Relaxed structures from a DFT study of Mg on Al's site at the 1/2⟨110⟩ 60° dislocation in Al (Fm-3m)

They can include metastable forms and reference structures, such as a clean host or a free molecule. Learned potentials proposed many of the starting structures, and made any amorphous part.

The defect in the dipole's cell (Al629Mg), relaxed in PBEsol with the first 423 atoms held:
630
Lattice="43.3893 0 -0.7098 1.2841 27.7781 0.7352 0 0 8.5178" pbc="T T T"
Al 42.283 10.453 -0.291
Al 39.009 12.646 -0.262
Al 27.617 3.15 -0.191
Al 22.583 3.271 -0.233
Al 24.313 5.518 -0.17
Al 40.767 8.048 -0.192
Al 37.442 10.248 -0.186
Al 36.067 0.99 -0.058
Al 32.639 3.179 -0.118
Al 37.671 3.33 -0.068
Al 29.294 5.449 -0.14
Al 34.268 5.519 -0.109
Al 39.254 5.678 -0.104
Al 26.018 7.792 -0.125
Al 30.944 7.769 -0.119
Al 21.109 7.94 -0.125
Al 35.867 7.873 -0.133
Al 41.154 1.187 -0.003
Al 42.734 3.523 -0.03
Al 2.209 8.272 0.344
Al 3.698 10.674 0.251
Al 0.896 5.864 0.652
Al 2.873 1.386 0.794
Al 4.491 3.717 0.83
Al 39.265 24.295 0.781
Al 44.328 24.488 0.819
Al 40.845 26.63 0.753
Al 41.233 19.77 0.943
Al 42.745 22.14 0.854
Al 8.019 1.49 0.991
Al 42.991 15.171 1.014
Al 39.718 17.365 1.043
Al 18.273 1.177 1.109
Al 13.153 1.408 1.09
Al 9.747 3.768 1.118
Al 6.125 5.994 1.135
Al 41.42 12.756 1.096
Al 38.171 14.949 1.142
Al 25.104 3.194 1.203
Al 20.053 3.373 1.179
Al 14.944 3.61 1.175
Al 21.814 5.596 1.242
Al 43.195 8.152 1.166
Al 39.868 10.345 1.187
Al 36.594 12.546 1.214
Al 33.527 0.907 1.316
Al 30.129 3.143 1.265
Al 35.153 3.246 1.332
Al 26.805 5.466 1.262
Al 31.78 5.468 1.298
Al 36.758 5.592 1.316
Al 16.768 5.804 1.251
Al 41.759 5.77 1.322
Al 11.492 6.012 1.274
Al 28.48 7.762 1.299
Al 33.406 7.808 1.298
Al 23.559 7.853 1.292
Al 18.676 8.045 1.302
Al 38.322 7.954 1.264
Al 13.914 8.303 1.338
Al 35.008 10.167 1.269
Al 38.609 1.086 1.392
Al 40.196 3.424 1.367
Al 9.278 8.399 1.398
Al 15.6 10.571 1.396
Al 17.28 12.84 1.433
Al 10.841 10.766 1.463
Al 12.485 13.056 1.479
Al 14.131 15.335 1.505
Al 9.285 15.421 1.545
Al 15.8 17.611 1.541
Al 2.543 26.828 1.519
Al 4.59 8.361 1.597
Al 6.091 10.733 1.584
Al 7.673 13.087 1.55
Al 4.438 15.35 1.617
Al 1.169 17.57 1.647
Al 6.042 17.709 1.586
Al 10.927 17.733 1.557
Al 2.744 19.945 1.594
Al 12.593 20.028 1.586
Al 7.667 20.05 1.58
Al 4.342 22.299 1.57
Al 14.298 22.302 1.631
Al 9.317 22.37 1.6
Al 5.97 24.639 1.578
Al 7.621 26.969 1.622
Al 2.851 12.971 1.67
Al 16.026 24.549 1.694
Al 10.992 24.67 1.651
Al 12.698 26.944 1.728
Al 1.298 10.569 1.763
Al 17.784 26.762 1.766
Al 1.9 3.621 2.147
Al 38.295 26.529 2.14
Al 0.314 1.288 2.159
Al 3.465 5.945 2.217
Al 41.802 24.394 2.223
Al 43.389 26.731 2.198
Al 5.437 1.463 2.298
Al 43.678 19.864 2.326
Al 40.24 22.048 2.268
Al 7.12 3.751 2.441
Al 43.83 12.869 2.449
Al 42.132 17.473 2.403
Al 38.805 19.665 2.425
Al 15.714 1.298 2.523
Al 10.59 1.477 2.476
Al 42.283 10.453 2.548
Al 40.58 15.061 2.495
Al 27.617 3.15 2.649
Al 22.583 3.271 2.606
Al 17.508 3.488 2.596
Al 12.357 3.721 2.583
Al 40.767 8.048 2.648
Al 39.009 12.646 2.577
Al 32.639 3.179 2.722
Al 29.294 5.449 2.7
Al 24.312 5.518 2.669
Al 34.268 5.519 2.73
Al 19.304 5.694 2.663
Al 39.254 5.678 2.736
Al 14.176 5.92 2.684
Al 8.78 6.023 2.666
Al 26.018 7.792 2.714
Al 30.943 7.769 2.72
Al 21.109 7.94 2.714
Al 35.867 7.873 2.706
Al 16.274 8.166 2.736
Al 37.442 10.248 2.653
Al 36.067 0.99 2.781
Al 41.154 1.187 2.837
Al 37.671 3.33 2.771
Al 42.734 3.523 2.809
Al 11.592 8.408 2.785
Al 17.988 10.436 2.791
Al 13.221 10.698 2.846
Al 6.946 8.365 2.88
Al 8.466 10.761 2.934
Al 14.886 12.964 2.875
Al 10.078 13.096 2.929
Al 11.711 15.399 2.942
Al 5.264 13.044 3.023
Al 6.861 15.402 2.995
Al 3.602 17.651 3.031
Al 8.484 17.739 2.988
Al 13.367 17.689 2.969
Al 5.204 20.01 3.003
Al 15.051 19.967 3.008
Al 10.131 20.057 3.002
Al 1.852 22.226 2.984
Al 6.83 22.35 3.002
Al 11.806 22.353 3.037
Al 3.457 24.572 2.968
Al 8.481 24.676 3.034
Al 5.082 26.911 2.983
Al 3.698 10.674 3.091
Al 2.017 15.271 3.087
Al 13.506 24.626 3.097
Al 10.161 26.978 3.105
Al 2.209 8.272 3.184
Al 15.237 26.868 3.173
Al 0.896 5.864 3.491
Al 2.873 1.386 3.633
Al 39.265 24.295 3.62
Al 40.845 26.63 3.592
Al 4.491 3.717 3.669
Al 42.745 22.14 3.694
Al 44.328 24.488 3.658
Al 8.019 1.49 3.83
Al 41.233 19.77 3.782
Al 18.273 1.177 3.948
Al 13.153 1.408 3.929
Al 41.42 12.756 3.935
Al 42.991 15.171 3.853
Al 39.718 17.365 3.882
Al 25.104 3.194 4.042
Al 20.053 3.373 4.018
Al 14.944 3.61 4.014
Al 9.747 3.768 3.958
Al 6.125 5.994 3.974
Al 43.195 8.152 4.005
Al 39.868 10.345 4.027
Al 38.171 14.949 3.981
Al 30.129 3.143 4.105
Al 26.805 5.466 4.102
Al 31.78 5.468 4.137
Al 21.814 5.596 4.082
Al 16.768 5.804 4.09
Al 11.492 6.012 4.114
Al 28.48 7.762 4.138
Al 33.406 7.808 4.137
Al 23.559 7.853 4.131
Al 18.676 8.045 4.142
Al 38.322 7.954 4.104
Al 35.008 10.167 4.108
Al 36.594 12.546 4.053
Al 33.527 0.907 4.155
Al 38.609 1.086 4.231
Al 35.153 3.246 4.171
Al 40.196 3.424 4.206
Al 36.758 5.592 4.155
Al 41.759 5.77 4.161
Al 13.914 8.303 4.177
Al 9.278 8.399 4.238
Al 15.6 10.571 4.235
Al 10.841 10.766 4.302
Al 17.28 12.84 4.272
Al 12.485 13.056 4.318
Al 14.131 15.335 4.344
Al 4.59 8.361 4.436
Al 6.091 10.733 4.423
Al 7.673 13.087 4.389
Al 9.285 15.421 4.384
Al 15.8 17.611 4.38
Al 6.042 17.709 4.425
Al 10.927 17.733 4.397
Al 2.744 19.945 4.433
Al 12.593 20.028 4.425
Al 7.667 20.05 4.419
Al 4.342 22.299 4.409
Al 9.317 22.37 4.44
Al 5.97 24.639 4.417
Al 2.543 26.828 4.358
Al 2.851 12.971 4.509
Al 4.438 15.35 4.456
Al 1.169 17.57 4.487
Al 14.298 22.302 4.47
Al 16.026 24.549 4.533
Al 10.992 24.67 4.49
Al 7.621 26.969 4.461
Al 1.298 10.569 4.602
Al 17.784 26.762 4.605
Al 12.698 26.944 4.567
Al 0.314 1.288 4.998
Al 1.9 3.621 4.986
Al 38.295 26.529 4.98
Al 43.389 26.731 5.037
Al 5.437 1.463 5.137
Al 3.465 5.945 5.056
Al 40.24 22.048 5.107
Al 41.802 24.394 5.062
Al 42.132 17.473 5.243
Al 43.678 19.864 5.165
Al 10.59 1.477 5.316
Al 7.12 3.751 5.281
Al 43.83 12.869 5.289
Al 40.58 15.061 5.334
Al 38.805 19.665 5.265
Al 15.714 1.298 5.362
Al 22.583 3.271 5.445
Al 17.508 3.488 5.436
Al 12.357 3.721 5.422
Al 42.283 10.453 5.387
Al 39.009 12.646 5.417
Al 27.617 3.15 5.488
Al 29.294 5.449 5.539
Al 24.312 5.518 5.508
Al 19.304 5.694 5.502
Al 14.176 5.92 5.523
Al 8.78 6.023 5.506
Al 35.867 7.873 5.545
Al 40.767 8.048 5.487
Al 37.442 10.248 5.493
Al 36.067 0.99 5.62
Al 32.639 3.179 5.561
Al 37.671 3.33 5.61
Al 42.734 3.523 5.648
Al 34.268 5.519 5.57
Al 39.254 5.678 5.575
Al 26.018 7.792 5.553
Al 30.944 7.769 5.56
Al 21.109 7.94 5.553
Al 16.274 8.166 5.576
Al 11.592 8.408 5.624
Al 17.988 10.436 5.63
Al 41.154 1.187 5.676
Al 6.946 8.365 5.72
Al 13.221 10.698 5.685
Al 14.886 12.964 5.714
Al 8.466 10.761 5.773
Al 10.078 13.096 5.768
Al 6.861 15.402 5.835
Al 11.711 15.399 5.781
Al 8.484 17.739 5.827
Al 13.367 17.689 5.809
Al 5.204 20.01 5.842
Al 15.051 19.967 5.847
Al 10.131 20.057 5.841
Al 1.852 22.226 5.823
Al 6.83 22.35 5.841
Al 3.457 24.572 5.807
Al 5.082 26.911 5.823
Al 3.698 10.674 5.93
Al 5.264 13.044 5.863
Al 2.017 15.271 5.926
Al 3.602 17.651 5.871
Al 11.806 22.353 5.877
Al 13.506 24.626 5.936
Al 8.481 24.676 5.873
Al 10.161 26.978 5.945
Al 2.209 8.272 6.023
Al 15.237 26.868 6.012
Al 0.896 5.864 6.33
Al 40.845 26.63 6.432
Al 2.873 1.386 6.472
Al 4.491 3.717 6.508
Al 42.745 22.14 6.533
Al 39.265 24.295 6.459
Al 44.328 24.488 6.497
Al 41.233 19.77 6.622
Al 8.019 1.49 6.669
Al 42.991 15.171 6.692
Al 39.718 17.365 6.722
Al 18.273 1.177 6.787
Al 13.153 1.408 6.769
Al 9.747 3.768 6.797
Al 6.125 5.994 6.814
Al 43.195 8.152 6.845
Al 41.42 12.756 6.775
Al 38.171 14.949 6.82
Al 30.129 3.143 6.944
Al 25.104 3.194 6.882
Al 20.053 3.373 6.858
Al 14.944 3.61 6.853
Al 26.805 5.466 6.941
Al 21.814 5.596 6.921
Al 16.768 5.804 6.929
Al 38.322 7.954 6.943
Al 35.008 10.167 6.948
Al 39.868 10.345 6.866
Al 36.594 12.546 6.893
Al 33.527 0.907 6.995
Al 35.153 3.246 7.01
Al 40.196 3.424 7.046
Al 31.78 5.468 6.976
Al 36.758 5.592 6.995
Al 41.759 5.77 7
Al 11.493 6.012 6.953
Al 28.48 7.762 6.977
Al 33.406 7.808 6.976
Al 23.559 7.853 6.971
Al 18.676 8.045 6.981
Al 13.914 8.303 7.016
Al 38.609 1.086 7.071
Al 9.278 8.399 7.077
Al 15.6 10.571 7.074
Al 10.841 10.766 7.142
Al 17.28 12.84 7.112
Al 7.673 13.087 7.228
Al 12.485 13.056 7.157
Al 14.131 15.335 7.183
Al 9.285 15.421 7.223
Al 15.8 17.611 7.219
Al 10.927 17.733 7.236
Al 4.342 22.299 7.248
Al 2.543 26.828 7.197
Al 4.59 8.361 7.275
Al 6.091 10.733 7.262
Al 2.851 12.971 7.348
Al 4.438 15.35 7.295
Al 1.169 17.57 7.326
Al 6.042 17.709 7.265
Al 2.744 19.945 7.273
Al 12.593 20.028 7.264
Al 7.667 20.05 7.258
Al 14.298 22.302 7.31
Al 9.317 22.37 7.279
Al 5.97 24.639 7.256
Al 10.992 24.67 7.33
Al 7.621 26.969 7.301
Al 1.298 10.569 7.442
Al 16.026 24.549 7.372
Al 17.784 26.762 7.445
Al 12.698 26.944 7.406
Al 0.314 1.288 7.838
Al 1.9 3.621 7.826
Al 38.295 26.529 7.819
Al 3.465 5.945 7.895
Al 40.24 22.048 7.947
Al 41.802 24.394 7.901
Al 43.389 26.731 7.876
Al 5.437 1.463 7.977
Al 43.678 19.864 8.005
Al 7.12 3.751 8.12
Al 43.83 12.869 8.128
Al 42.132 17.473 8.082
Al 38.805 19.665 8.104
Al 15.714 1.298 8.202
Al 10.59 1.477 8.155
Al 40.58 15.061 8.174
Al 17.508 3.488 8.275
Al 12.357 3.721 8.262
Al 19.304 5.694 8.341
Al 8.78 6.023 8.345
Al 14.176 5.92 8.362
Al 16.274 8.166 8.415
Al 11.592 8.408 8.464
Al 17.988 10.436 8.47
Al 13.221 10.698 8.524
Al 6.946 8.365 8.559
Al 8.466 10.761 8.613
Al 14.886 12.964 8.553
Al 10.078 13.096 8.607
Al 11.711 15.399 8.621
Al 13.367 17.689 8.648
Al 3.457 24.572 8.647
Al 5.264 13.044 8.702
Al 6.861 15.402 8.674
Al 3.602 17.651 8.71
Al 8.484 17.739 8.667
Al 5.204 20.01 8.681
Al 15.051 19.967 8.687
Al 10.131 20.057 8.68
Al 1.852 22.226 8.663
Al 6.83 22.35 8.681
Al 11.806 22.353 8.716
Al 8.481 24.676 8.713
Al 5.082 26.911 8.662
Al 2.017 15.271 8.766
Al 13.506 24.626 8.776
Al 10.161 26.978 8.784
Al 15.237 26.868 8.852
Al 25.911 0.881 -0.267
Al 20.824 1.059 -0.306
Al 30.992 0.851 -0.164
Al 34.176 12.465 -0.155
Al 27.684 10.085 -0.097
Al 32.57 10.107 -0.125
Al 22.811 10.208 -0.079
Al 29.326 12.396 -0.083
Al 30.945 14.725 -0.088
Al 24.48 12.481 -0.044
Al 26.127 14.757 -0.015
Al 29.379 19.388 0.093
Al 24.649 19.507 0.148
Al 27.128 21.88 0.224
Al 32.481 21.822 0.314
Al 28.877 24.072 0.343
Al 23.665 24.211 0.283
Al 25.452 26.425 0.37
Al 30.598 26.336 0.466
Al 34.118 24.099 0.625
Al 35.736 26.431 0.665
Al 37.715 21.954 0.807
Al 23.369 0.959 1.125
Al 36.409 19.544 1.121
Al 28.45 0.845 1.192
Al 34.92 17.139 1.212
Al 25.244 10.13 1.331
Al 30.128 10.078 1.312
Al 31.752 12.413 1.306
Al 33.353 14.77 1.278
Al 20.391 10.312 1.354
Al 26.901 12.416 1.358
Al 22.07 12.582 1.393
Al 28.537 14.716 1.375
Al 23.725 14.853 1.427
Al 30.16 17.038 1.377
Al 31.691 19.447 1.426
Al 18.938 15.111 1.468
Al 25.393 17.125 1.455
Al 20.617 17.381 1.51
Al 27.022 19.441 1.531
Al 22.315 19.652 1.572
Al 17.496 19.882 1.587
Al 29.833 21.803 1.63
Al 24.424 21.908 1.619
Al 19.305 22.128 1.637
Al 26.243 24.125 1.721
Al 21.1 24.333 1.704
Al 28.02 26.353 1.822
Al 22.892 26.525 1.776
Al 31.492 24.069 1.85
Al 33.175 26.355 1.998
Al 35.147 21.874 2.074
Al 36.711 24.198 2.151
Al 20.824 1.06 2.534
Al 37.316 17.247 2.54
Al 25.912 0.881 2.571
Al 35.763 14.845 2.632
Al 30.991 0.852 2.676
Al 27.684 10.084 2.743
Al 32.57 10.107 2.715
Al 34.175 12.466 2.684
Al 32.532 17.08 2.72
Al 34.04 19.455 2.708
Al 22.812 10.209 2.76
Al 29.327 12.393 2.756
Al 24.481 12.483 2.795
Al 19.672 12.706 2.832
Al 30.944 14.721 2.753
Al 26.128 14.764 2.821
Al 27.773 17.062 2.839
Al 21.329 14.977 2.867
Al 16.54 15.234 2.907
Al 23.007 17.245 2.903
Al 18.215 17.505 2.947
Al 29.35 19.419 2.902
Al 24.686 19.519 2.964
Al 19.919 19.775 3
Al 27.116 21.84 3.028
Al 21.838 22.018 3.051
Al 16.795 22.225 3.058
Al 23.661 24.217 3.126
Al 18.557 24.448 3.122
Al 32.489 21.823 3.155
Al 28.866 24.067 3.183
Al 25.449 26.431 3.207
Al 20.336 26.644 3.192
Al 30.594 26.334 3.306
Al 34.121 24.101 3.465
Al 35.739 26.432 3.505
Al 37.713 21.955 3.647
Al 28.451 0.844 4.033
Al 23.369 0.958 3.965
Al 36.41 19.545 3.962
Al 31.752 12.412 4.146
Al 33.352 14.77 4.118
Al 34.921 17.141 4.054
Al 25.244 10.13 4.171
Al 30.127 10.078 4.152
Al 20.391 10.312 4.192
Al 26.901 12.417 4.197
Al 22.07 12.582 4.233
Al 28.536 14.719 4.21
Al 30.156 17.045 4.205
Al 23.725 14.854 4.264
Al 18.938 15.11 4.308
Al 25.392 17.126 4.293
Al 20.616 17.38 4.347
Al 27.023 19.443 4.346
Al 31.691 19.445 4.251
Al 22.316 19.651 4.399
Al 17.496 19.882 4.427
Al 29.837 21.803 4.461
Al 24.428 21.906 4.455
Al 19.305 22.128 4.479
Al 26.237 24.132 4.549
Al 21.1 24.333 4.545
Al 22.892 26.525 4.618
Al 31.496 24.071 4.689
Al 28.02 26.352 4.663
Al 33.176 26.356 4.837
Al 35.141 21.873 4.914
Al 36.709 24.197 4.991
Al 25.911 0.88 5.411
Al 20.824 1.06 5.373
Al 37.316 17.247 5.379
Al 30.992 0.852 5.515
Al 34.175 12.466 5.524
Al 35.764 14.845 5.472
Al 34.032 19.455 5.549
Al 27.684 10.085 5.582
Al 32.57 10.107 5.554
Al 22.812 10.208 5.599
Al 29.326 12.395 5.595
Al 24.481 12.482 5.635
Al 30.944 14.726 5.592
Al 32.529 17.079 5.56
Al 19.671 12.705 5.671
Al 26.127 14.76 5.659
Al 21.328 14.973 5.707
Al 16.54 15.235 5.746
Al 27.774 17.049 5.671
Al 22.999 17.234 5.74
Al 29.376 19.4 5.704
Al 18.216 17.506 5.787
Al 24.651 19.499 5.784
Al 19.924 19.775 5.838
Al 27.131 21.891 5.833
Al 21.846 22.016 5.891
Al 16.796 22.225 5.898
Al 32.476 21.822 5.997
Al 28.883 24.074 6.023
Al 23.664 24.209 5.969
Al 18.555 24.449 5.961
Al 25.45 26.426 6.047
Al 20.335 26.644 6.031
Al 30.601 26.337 6.146
Al 34.117 24.099 6.305
Al 35.736 26.431 6.345
Al 37.713 21.954 6.486
Al 23.37 0.958 6.805
Al 36.408 19.544 6.8
Al 28.45 0.846 6.872
Al 34.92 17.139 6.892
Al 25.244 10.13 7.009
Al 30.127 10.078 6.991
Al 20.391 10.312 7.032
Al 26.901 12.418 7.036
Al 31.753 12.413 6.984
Al 33.352 14.77 6.957
Al 30.15 17.052 7.048
Al 22.07 12.581 7.072
Al 28.538 14.72 7.051
Al 23.724 14.849 7.105
Al 18.937 15.11 7.147
Al 25.379 17.11 7.134
Al 31.683 19.448 7.098
Al 20.616 17.378 7.188
Mg 27.022 19.475 7.201
Al 22.311 19.649 7.244
Al 17.498 19.881 7.266
Al 29.767 21.767 7.302
Al 24.475 21.887 7.294
Al 19.305 22.128 7.317
Al 26.247 24.133 7.395
Al 21.102 24.331 7.383
Al 31.477 24.054 7.528
Al 28.023 26.355 7.502
Al 22.891 26.525 7.456
Al 33.17 26.35 7.676
Al 35.146 21.873 7.753
Al 36.71 24.197 7.83
Al 37.316 17.247 8.218
Al 35.764 14.844 8.311
Al 32.529 17.079 8.398
Al 34.033 19.453 8.386
Al 19.671 12.705 8.511
Al 21.329 14.974 8.545
Al 27.78 17.04 8.522
Al 16.54 15.235 8.586
Al 23 17.236 8.584
Al 18.217 17.506 8.626
Al 19.924 19.776 8.679
Al 21.846 22.015 8.727
Al 16.796 22.225 8.737
Al 18.556 24.449 8.8
Al 20.335 26.644 8.87
